Relaxed structures from a DFT study of these cases:
- tetrakis(dimethylamido)hafnium adsorbed on a full inhibitor layer of aniline (bound by aniline + OH* → C6H6N* + H2O; 4.3 per nm²) on amorphous InGaZnO4 with 6.9 OH per nm²
- the reaction [C6H5N]H* + Hf(NMe2)4 → [C6H5N]Hf(NMe2)3* + HNMe2 (Hf(NMe2)4 = tetrakis(dimethylamido)hafnium) at a full inhibitor layer of aniline (bound by aniline + OH* → C6H6N* + H2O; 4.3 per nm²) on amorphous InGaZnO4 with 6.9 OH per nm²
- the reaction O-H* + Hf(NMe2)4 → O-Hf(NMe2)3* + HNMe2 (Hf(NMe2)4 = tetrakis(dimethylamido)hafnium) at a full inhibitor layer of aniline (bound by aniline + OH* → C6H6N* + H2O; 4.3 per nm²) on amorphous InGaZnO4 with 6.9 OH per nm²
- tetrakis(dimethylamido)hafnium adsorbed on a full inhibitor layer of aniline (bound by aniline + OH* → C6H6N* + H2O; 4.3 per nm²), less one molecule per cell, on amorphous InGaZnO4 with 6.9 OH per nm²
- the reaction O-H* + Hf(NMe2)4 → O-Hf(NMe2)3* + HNMe2 (Hf(NMe2)4 = tetrakis(dimethylamido)hafnium) at a full inhibitor layer of aniline (bound by aniline + OH* → C6H6N* + H2O; 4.3 per nm²), less one molecule per cell, on amorphous InGaZnO4 with 6.9 OH per nm²
- the reaction [C6H6N]* + Hf(NMe2)4 → NMe2* + [C6H6N]Hf(NMe2)3 (Hf(NMe2)4 = tetrakis(dimethylamido)hafnium) at a full inhibitor layer of aniline (bound by aniline + OH* → C6H6N* + H2O; 4.3 per nm²), less one molecule per cell, on amorphous InGaZnO4 with 6.9 OH per nm²

They can include metastable forms and reference structures, such as a clean host or a free molecule. Learned potentials proposed many of the starting structures, and made any amorphous part.

A slab (C24Ga12H34In12N4O51Zn12), relaxed in r2SCAN+rVV10 with the first 49 atoms held:
149
Lattice="10.829 0 0 0.3179 10.7511 0 0 0 30" pbc="T T F"
H 6.159 1.301 6.038
H 9.985 6.903 6
O 6.706 1.677 6.732
H 1.831 8.44 6.737
O 10.09 6.826 6.95
O 8.868 9.608 7.05
H 6.772 5.285 7.134
O 2.513 8.651 7.381
H 3.297 10.146 7.561
Zn 3.717 7.121 7.902
Zn 6.086 3.032 8.03
O 6.423 4.947 7.963
O 2.601 5.678 8.016
In 7.698 0.346 8.124
Zn 0.766 6.134 8.088
Ga 9.493 8.29 8.071
O 3.888 10.652 8.162
O 5.386 7.717 8.442
O 4.489 2.702 9.114
O 0.259 7.92 9.051
O 1.716 3.176 9.243
Zn 1.709 9.127 9.236
Ga 4.83 9.322 9.173
O 7.258 2.042 9.269
In 2.622 1.39 9.402
H 9.552 5.044 9.396
O 10.501 5.272 9.447
O 6.345 10.305 9.376
O 8.415 7.617 9.45
In 3.377 4.463 9.578
In 6.727 6.307 9.645
O 9.246 10.389 9.787
O 0.994 0.127 9.881
O 3.435 8.629 10.243
In 5.629 1.426 10.6
O 8.09 4.944 10.619
O 4.987 5.459 10.582
Ga 10.218 0.599 10.681
O 9.913 2.411 10.734
Zn 8.079 2.971 10.749
In 10.23 7.105 10.838
In 7.68 9.351 10.783
In 0.573 3.853 10.89
O 3.678 0.929 11.12
O 2.184 5.177 11.183
Zn 4.381 7.154 11.381
O 6.287 7.765 11.385
O 6.467 2.804 11.964
Zn 2.419 8.977 11.968
O 0.558 8.501 11.895
O 6.565 0.067 11.971
O 1.539 2.367 12.15
O 10.407 5.543 12.21
Zn 5.676 4.569 12.288
Ga 8.685 4.987 12.433
O 9.964 0.333 12.526
O 8.755 8.305 12.471
Ga 2.904 1.199 12.868
O 3.304 7.319 12.901
Ga 7.095 7.531 13.066
Ga 10.261 9.338 13.111
O 8.932 3.315 13.187
O 7.178 5.707 13.204
In 2.326 5.42 13.266
O 3.083 10.114 13.308
In 10.744 2.149 13.469
In 6.559 1.262 13.597
O 4.281 4.614 13.674
O 4.454 1.675 13.887
Zn 4.117 8.617 14.136
O 6.026 8.404 14.245
O 1.586 1.292 14.487
O 1.077 4.081 14.549
H 0.985 7.48 14.577
Ga 4.766 3.258 14.789
O 1.342 6.606 14.801
O 10.9 9.406 14.826
O 7.876 10.711 14.922
O 6.639 2.938 15.002
Ga 8.422 3.416 14.994
Zn 1.91 10.236 15.161
O 9.711 2.135 15.426
O 9.099 5.047 15.465
Ga 6.934 9.274 15.622
Ga 0.196 5.357 15.709
O 3.044 8.761 15.795
Zn 9.142 0.391 15.897
H 4.58 5.709 15.946
H 2.554 7.932 15.904
O 8.231 8.017 15.967
In 1.65 2.592 16.088
N 3.818 3.165 16.476
Zn 10.195 8.55 16.471
H 4.68 9.282 16.645
Ga 8.572 6.364 16.718
N 5.539 9.821 16.725
O 10.401 6.712 16.91
H 4.189 2.337 16.955
C 4.27 5.539 16.976
O 1.539 0.731 17.089
H 6.841 1.144 17.142
O 0.763 4.179 17.133
C 3.875 4.271 17.392
N 10.141 10.22 17.492
H 4.614 7.57 17.566
H 11.067 10.66 17.56
H 2.243 0.537 17.724
C 5.512 10.676 17.8
C 6.12 0.976 17.936
C 4.273 6.595 17.887
H 0.332 4.21 17.994
H 6.571 5.736 18.098
N 7.58 5.743 18.145
H 8.243 8.589 18.481
C 3.474 4.078 18.714
H 3.821 9.72 18.733
C 9.493 10.322 18.753
C 4.538 10.533 18.811
H 10.138 5.825 18.941
H 3.168 3.088 19.035
C 6.118 1.79 19.056
H 6.862 2.573 19.145
C 8.524 9.398 19.147
C 3.874 6.401 19.202
H 10.255 1.339 19.322
C 8.084 5.313 19.359
C 9.514 0.607 19.629
C 3.47 5.134 19.61
C 9.46 5.362 19.652
C 4.223 0.61 19.927
H 3.89 7.226 19.903
C 5.179 1.61 20.068
H 6.154 4.787 20.152
C 7.22 4.821 20.353
C 7.918 9.5 20.391
H 3.162 4.963 20.635
H 3.477 0.457 20.7
H 7.173 8.766 20.677
C 8.906 0.703 20.872
H 5.191 2.247 20.944
C 9.939 4.908 20.874
H 0.175 4.974 21.075
C 8.264 10.526 21.261
H 9.172 1.522 21.53
C 7.715 4.377 21.569
C 9.079 4.405 21.843
H 7.786 10.606 22.229
H 7.022 4.001 22.315
H 9.458 4.06 22.796

A slab (C32Ga12H58HfIn12N8O51Zn12), relaxed in r2SCAN+rVV10 with the first 49 atoms held:
186
Lattice="10.829 0 0 0.3179 10.7511 0 0 0 32.5" pbc="T T F"
H 6.159 1.301 6.038
H 9.985 6.903 6
O 6.706 1.677 6.732
H 1.831 8.44 6.737
O 10.09 6.826 6.95
O 8.868 9.608 7.05
H 6.772 5.285 7.134
O 2.513 8.651 7.381
H 3.297 10.146 7.561
Zn 3.717 7.121 7.902
Zn 6.086 3.032 8.03
O 6.423 4.947 7.963
O 2.601 5.678 8.016
In 7.698 0.346 8.124
Zn 0.766 6.134 8.088
Ga 9.493 8.29 8.071
O 3.888 10.652 8.162
O 5.386 7.717 8.442
O 4.489 2.702 9.114
O 0.259 7.92 9.051
O 1.716 3.176 9.243
Zn 1.709 9.127 9.236
Ga 4.83 9.322 9.173
O 7.258 2.042 9.269
In 2.622 1.39 9.402
H 9.552 5.044 9.396
O 10.501 5.272 9.447
O 6.345 10.305 9.376
O 8.415 7.617 9.45
In 3.377 4.463 9.578
In 6.727 6.307 9.645
O 9.246 10.389 9.787
O 0.994 0.127 9.881
O 3.435 8.629 10.243
In 5.629 1.426 10.6
O 8.09 4.944 10.619
O 4.987 5.459 10.582
Ga 10.218 0.599 10.681
O 9.913 2.411 10.734
Zn 8.079 2.971 10.749
In 10.23 7.105 10.838
In 7.68 9.351 10.783
In 0.573 3.853 10.89
O 3.678 0.929 11.12
O 2.184 5.177 11.183
Zn 4.381 7.154 11.381
O 6.287 7.765 11.385
O 6.467 2.804 11.964
Zn 2.419 8.977 11.968
O 0.546 8.577 11.76
O 6.552 0.086 11.945
O 10.4 5.512 12.209
Zn 5.678 4.578 12.289
O 1.533 2.369 12.433
O 8.762 8.294 12.431
Ga 8.685 4.93 12.473
O 10.04 0.39 12.557
Ga 2.979 1.239 12.806
O 3.3 7.371 12.905
Ga 10.241 9.374 13.021
Ga 7.1 7.542 13.074
O 7.167 5.711 13.186
O 8.947 3.282 13.346
In 2.278 5.423 13.273
O 2.959 10.221 13.314
In 6.688 1.338 13.561
O 4.189 4.547 13.56
In 10.735 2.129 13.794
O 4.453 1.626 13.905
Zn 4.098 8.66 14.148
O 5.999 8.507 14.166
H 1.036 7.522 14.583
O 0.273 9.07 14.585
O 7.777 0.007 14.677
Ga 4.682 3.241 14.745
O 0.942 4.088 14.663
O 1.37 6.61 14.773
O 6.561 3.094 14.883
Zn 1.836 10.162 14.976
Ga 8.347 3.518 15.135
O 1.253 1.254 15.199
Ga 7.022 9.493 15.391
O 8.997 5.206 15.459
H 5.18 5.557 15.468
Ga 10.928 5.521 15.677
O 8.152 8.081 15.74
O 3.156 9.001 15.842
O 9.565 2.348 15.877
Zn 9.972 8.848 16.084
H 2.759 8.178 16.153
H 7.429 1.21 16.442
In 1.505 2.867 16.419
N 3.709 3.465 16.416
C 4.698 5.731 16.426
H 5.567 7.664 16.602
Ga 8.577 6.557 16.698
N 5.861 10.13 16.717
O 10.375 6.993 16.773
H 4.941 9.708 16.793
C 3.899 4.758 17.023
H 4.086 2.773 17.076
C 4.907 6.945 17.064
C 6.733 1.438 17.248
O 0.461 4.481 17.287
C 5.66 0.542 17.424
Zn 9.429 1.271 17.464
H 1.352 10.319 17.532
N 10.074 10.07 17.638
H 7.578 3.359 17.742
C 6.771 2.652 17.925
H 0.913 5.018 17.946
H 6.684 6.009 18.19
N 7.694 6.009 18.241
C 0.594 9.85 18.163
C 3.308 5.039 18.257
C 4.316 7.225 18.288
H 0.814 8.777 18.257
H 8.114 9.596 18.326
C 4.686 0.906 18.37
H 3.868 0.222 18.542
H 2.327 1.527 18.535
O 1.489 2.005 18.459
H 9.337 8.334 18.587
C 9.159 9.409 18.587
H 2.72 4.268 18.742
H 4.506 8.173 18.775
C 5.814 2.985 18.87
C 3.506 6.265 18.88
H 10.225 6.18 19.01
C 4.789 2.077 19.106
H 9.869 3.115 19.054
H 0.691 10.27 19.178
N 9.634 2.152 19.318
H 2.822 9.692 19.258
H 5.894 3.901 19.441
C 8.143 6.319 19.514
H 9.35 9.737 19.613
C 9.517 6.35 19.812
H 3.043 6.459 19.841
H 7.806 0.257 19.902
H 4.052 2.255 19.877
C 8.568 2.226 20.278
H 6.176 6.58 20.345
H 4.231 9.84 20.319
C 3.131 9.894 20.285
C 7.721 1.139 20.509
Hf 0.66 1.655 20.562
C 7.241 6.593 20.554
H 2.97 3.533 20.654
N 2.334 0.416 20.759
H 9.009 4.235 20.889
H 2.764 9.059 20.908
C 8.371 3.375 21.045
C 9.958 6.621 21.096
H 0.723 9.393 21.157
H 0.196 6.641 21.293
H 2.405 5.012 21.438
C 6.732 1.19 21.472
C 2.428 3.915 21.518
H 6.093 0.325 21.61
N 1.084 3.376 21.592
C 7.696 6.857 21.838
N 10.515 0.476 21.93
H 9.947 9.32 21.882
C 7.366 3.428 22.009
C 10.939 9.783 21.968
C 2.833 0.599 22.12
H 3.925 0.721 22.128
C 9.055 6.862 22.129
C 6.54 2.339 22.234
H 3.025 3.673 22.411
H 2.399 1.483 22.596
H 7.246 4.337 22.586
H 6.975 7.059 22.623
H 10.204 3.712 22.791
C 0.448 3.886 22.795
H 2.902 10.488 22.758
H 0.597 4.97 22.874
H 0.541 9.43 22.919
C 9.684 0.885 23.047
H 9.418 1.937 22.999
H 5.761 2.381 22.987
H 8.746 0.316 23.071
H 9.405 7.069 23.133
H 0.873 3.432 23.704
H 10.204 0.703 24.001

A slab (C20Ga12H34In12N4O51Zn12), relaxed in r2SCAN+rVV10 with the first 49 atoms held:
145
Lattice="10.829 0 0 0.3179 10.7511 0 0 0 32.5" pbc="T T F"
H 6.159 1.301 6.038
H 9.985 6.903 6
O 6.706 1.677 6.732
H 1.831 8.44 6.737
O 10.09 6.826 6.95
O 8.868 9.608 7.05
H 6.772 5.285 7.134
O 2.513 8.651 7.381
H 3.297 10.146 7.561
Zn 3.717 7.121 7.902
Zn 6.086 3.032 8.03
O 6.423 4.947 7.963
O 2.601 5.678 8.016
In 7.698 0.346 8.124
Zn 0.766 6.134 8.088
Ga 9.493 8.29 8.071
O 3.888 10.652 8.162
O 5.386 7.717 8.442
O 4.489 2.702 9.114
O 0.259 7.92 9.051
O 1.716 3.176 9.243
Zn 1.709 9.127 9.236
Ga 4.83 9.322 9.173
O 7.258 2.042 9.269
In 2.622 1.39 9.402
H 9.552 5.044 9.396
O 10.501 5.272 9.447
O 6.345 10.305 9.376
O 8.415 7.617 9.45
In 3.377 4.463 9.578
In 6.727 6.307 9.645
O 9.246 10.389 9.787
O 0.994 0.127 9.881
O 3.435 8.629 10.243
In 5.629 1.426 10.6
O 8.09 4.944 10.619
O 4.987 5.459 10.582
Ga 10.218 0.599 10.681
O 9.913 2.411 10.734
Zn 8.079 2.971 10.749
In 10.23 7.105 10.838
In 7.68 9.351 10.783
In 0.573 3.853 10.89
O 3.678 0.929 11.12
O 2.184 5.177 11.183
Zn 4.381 7.154 11.381
O 6.287 7.765 11.385
O 6.467 2.804 11.964
Zn 2.419 8.977 11.968
O 0.538 8.575 11.796
O 6.54 0.078 11.955
O 10.412 5.522 12.2
Zn 5.685 4.578 12.286
O 1.523 2.327 12.429
O 8.745 8.285 12.44
O 9.998 0.376 12.549
Ga 8.691 4.961 12.453
Ga 2.992 1.232 12.801
O 3.293 7.371 12.891
Ga 7.084 7.536 13.07
Ga 10.208 9.367 13.051
O 7.172 5.71 13.193
O 8.923 3.316 13.279
In 2.281 5.442 13.272
O 2.98 10.215 13.325
In 6.673 1.297 13.598
O 4.234 4.621 13.615
In 10.695 2.127 13.734
O 4.439 1.685 13.898
Zn 4.123 8.626 14.145
O 6.012 8.439 14.221
H 0.93 7.557 14.544
O 1.029 4.112 14.587
O 10.998 9.079 14.649
Ga 4.759 3.29 14.75
O 1.314 6.663 14.732
O 8.023 10.722 14.764
Zn 1.821 10.091 14.942
O 6.597 3.03 14.963
Ga 8.357 3.548 15.086
O 1.091 1.16 15.258
O 9.048 5.206 15.468
Ga 6.946 9.472 15.5
O 9.59 2.34 15.662
Ga 10.974 5.551 15.708
H 4.911 5.713 15.694
O 3.05 8.814 15.778
H 2.595 7.973 15.936
O 8.092 8.141 16.046
In 1.725 2.92 16.244
Zn 9.974 8.792 16.257
N 3.887 3.328 16.482
H 4.677 9.553 16.557
N 5.531 10.102 16.558
C 4.597 5.681 16.735
Zn 10.313 1.032 16.796
Ga 8.551 6.51 16.775
O 10.344 6.947 16.849
H 7.014 1.273 16.934
H 4.265 2.53 17.004
H 5.199 7.701 17.112
O 0.984 4.67 17.155
C 4.065 4.518 17.284
C 4.738 6.817 17.529
C 5.243 0.245 17.596
C 6.264 1.208 17.718
H 1.623 9.664 17.663
N 10.369 10.083 17.697
O 0.902 1.975 17.949
H 0.516 4.618 17.996
H 6.691 5.682 18.234
N 7.696 5.771 18.233
H 8.33 10.304 18.233
H 1.487 1.333 18.363
C 0.779 9.638 18.358
H 3.763 10.243 18.514
C 4.242 0.227 18.593
C 3.663 4.508 18.618
H 0.674 8.605 18.71
C 9.284 10.052 18.693
C 6.328 2.042 18.825
H 7.14 2.758 18.905
H 10.26 6.116 18.925
C 4.338 6.808 18.858
H 3.233 3.606 19.036
H 9.201 9.049 19.133
H 1.014 10.269 19.226
C 8.282 5.43 19.436
C 3.798 5.646 19.398
H 9.149 0.013 19.507
H 4.466 7.694 19.469
C 4.32 1.066 19.696
C 9.656 5.617 19.678
C 5.372 1.967 19.834
H 6.44 4.751 20.309
H 3.484 5.622 20.435
H 3.558 1.001 20.467
C 7.506 4.876 20.47
H 5.44 2.609 20.703
C 10.221 5.226 20.884
H 0.453 5.388 21.042
C 8.085 4.493 21.669
C 9.45 4.651 21.888
H 7.459 4.065 22.445
H 9.897 4.348 22.826

A molecule (C12H24HfN4), relaxed in r2SCAN+rVV10:
41
C12H24HfN4
N 0.19 0.949 -1.19
C -1.042 1.41 -1.628
C -1.174 2.15 -2.815
C -2.413 2.598 -3.245
C -3.564 2.326 -2.512
C -3.446 1.597 -1.333
C -2.212 1.147 -0.893
H 0.924 1.277 -1.809
H -0.286 2.369 -3.4
H -2.48 3.167 -4.166
H -4.53 2.676 -2.851
H -4.329 1.38 -0.742
H -2.135 0.601 0.043
Hf 0.741 -0.33 0.369
C 1.356 -3.398 -0.152
N 0.469 -2.258 -0.168
C -0.804 -2.552 -0.801
H 1.571 -3.761 -1.168
H 2.303 -3.137 0.323
H 0.92 -4.239 0.406
H -1.45 -1.665 -0.816
H -1.348 -3.345 -0.267
H -0.679 -2.875 -1.844
C 3.409 0.426 1.973
N 2.686 -0.024 0.809
C 3.55 -0.275 -0.33
H 2.72 0.604 2.801
H 3.955 1.36 1.777
H 4.147 -0.319 2.303
H 2.967 -0.637 -1.19
H 4.082 0.631 -0.655
H 4.302 -1.046 -0.112
C -0.404 1.42 2.405
N -0.438 0.037 1.961
C -1.4 -0.757 2.689
H 0.309 2.002 1.806
H -1.383 1.907 2.3
H -0.094 1.504 3.456
H -1.399 -1.783 2.319
H -1.171 -0.784 3.764
H -2.419 -0.354 2.585
